Relaxed crystal structures

Sr2ZnBi2 (Pmmn), relaxed in r2SCAN:
{"group": "Pmmn", "origin": 2, "cell": {"a": 4.691, "b": 8.724, "c": 8.282}, "sites": [["Sr", "4e", 0.25, -0.003, 0.7317], ["Zn", "2a", 0.25, 0.25, 0.0914], ["Bi", "2a", 0.25, 0.25, 0.4153], ["Bi", "2b", 0.25, 0.75, 0.0891]]}

Sr2ZnSb2 (Pmmn), relaxed in r2SCAN:
{"group": "Pmmn", "origin": 2, "cell": {"a": 4.583, "b": 8.556, "c": 8.211}, "sites": [["Sr", "4e", 0.25, 0.0025, 0.7284], ["Zn", "2a", 0.25, 0.25, 0.0919], ["Sb", "2a", 0.25, 0.25, 0.4086], ["Sb", "2b", 0.25, 0.75, 0.0801]]}

Ca2ZnBi2 (Pmmn), relaxed in r2SCAN:
{"group": "Pmmn", "origin": 2, "cell": {"a": 4.567, "b": 8.223, "c": 7.965}, "sites": [["Ca", "4e", 0.25, -0.0096, 0.7298], ["Zn", "2a", 0.25, 0.25, 0.0877], ["Bi", "2a", 0.25, 0.25, 0.4226], ["Bi", "2b", 0.25, 0.75, 0.1029]]}

Ca2ZnBi2 (Pmma), relaxed in r2SCAN:
{"group": "Pmma", "cell": {"a": 8.187, "b": 4.557, "c": 7.973}, "sites": [["Ca", "2a", 0, 0, 0], ["Ca", "2d", 0, 0.5, 0.5], ["Zn", "2e", 0.25, 0, 0.3434], ["Bi", "2e", 0.25, 0, 0.6757], ["Bi", "2f", 0.25, 0.5, 0.148]]}

Ba2ZnBi2 (Pmmn), relaxed in r2SCAN:
{"group": "Pmmn", "origin": 2, "cell": {"a": 4.821, "b": 9.198, "c": 8.668}, "sites": [["Ba", "4e", 0.25, 0.0044, 0.7325], ["Zn", "2a", 0.25, 0.25, 0.0958], ["Bi", "2a", 0.25, 0.25, 0.4067], ["Bi", "2b", 0.25, 0.75, 0.0736]]}
